Crystal record: Ba4TeSeH4 (Cmmm)

Ba4TeSeH4 was derived from Ba2TeH2 (I4/mmm; itself a constructed crystal) by replacing 50% of the Te by Se in an ordered pattern.

How was it computed?
Structure relaxed by r2SCAN in our DFT code. Also run on that structure: the hybrid HSE06 (VASP). Relaxed separately: PBEsol (our DFT code).

Computing times, on virtual CPUs of a shared AMD EPYC server
Method | k-points | One run
r2SCAN (our DFT code) | 4×5×5 | 53 s on 1 CPU
PBEsol (our DFT code) | 4×5×5 | 30 s on 1 CPU
SCAN+rVV10 (VASP) | 4×5×5 | not given
MS2 (GPAW) | 4×5×5 | not given
HSE06 (VASP) | 2×3×3 | not given
DD-r2SCANH (our DFT code) | 2×3×3 | 73 s on 1 CPU
RPA@r2SCAN (VASP) | n/a | not given
One run is the wall time to compute the 10-atom cell from scratch, at fixed geometry with those k-points, plus any analysis of its bands, orbitals and charges, which differs between methods. One run of DD-r2SCANH (our DFT code) leaves out the run for its permittivity. The RPA's time for a cell covers about twenty starts of its program, on the primitive cell and several k-meshes, which count as one run.

Spin-orbit coupling is left out of the properties listed below, though the crystal holds Te.

Where are the atoms?
data_Ba4TeSeH4
_symmetry_space_group_name_H-M 'Cmmm'
_symmetry_Int_Tables_number 65
_cell_length_a 6.094
_cell_length_b 13.887
_cell_length_c 6.095
_cell_angle_alpha 90
_cell_angle_beta 90
_cell_angle_gamma 90
loop_
_atom_site_label
_atom_site_fract_x
_atom_site_fract_y
_atom_site_fract_z
H1 0.25 0.25 0.2496
Se1 0 0 0
Te1 0 0.5 0.5
Ba1 0 0.362 0
Ba2 0 0.1383 0.5

Ba has 4 H at 2.66, 2 Se at 3.60 and 2 Te at 3.60 Å.

What is known of its stability?
At 0 K, r2SCAN finds no imaginary vibration at the zone centre. Its r2SCAN energy of mixing from Ba2TeH2 and Ba2SeH2 in the I4/mmm structure is +11 meV/atom. The RPA's numerical error is about 5 meV per atom in a crystal with a clear gap and 15 in one without, or at times three times that, so it doesn't resolve smaller differences. In RPA@r2SCAN (VASP), at the r2SCAN geometry, this crystal's formation energy from the elements is −1.243 eV/atom, and its energy of mixing from Ba2TeH2 and Ba2SeH2 in the I4/mmm structure is 9.9 meV/atom.

What does the calculation predict?
Property | r2SCAN | HSE06 | PBEsol
Band gap (eV) | 2.24 | 2.71 | 1.77
Formation energy (eV/atom) | −1.254 | n/a | −1.084
Volume per atom (Å³) | 25.79 | n/a | 24.49
Mean static permittivity | 13.8 | n/a | 14.2
Bulk modulus (GPa) | n/a | n/a | 35
Harmonic-mean electron mass (m_e) | 0.492 | n/a | 0.441

In r2SCAN the gap is nearly direct in this ordered cell; the valence edge is mainly Se p and Te p; the conduction edge is mainly Ba d. The cohesive energies that follow leave out zero-point motion and spin-orbit coupling. Auxiliary-field quantum Monte Carlo (AFQMC, in our DFT code with VASP) gives a cohesive energy of 3.41 ± 0.07 eV/atom at the r2SCAN geometry, while PBEsol gives 3.43, r2SCAN gives 3.48, Hartree-Fock gives 2.48 and the RPA on Hartree-Fock's orbitals gives 3.26.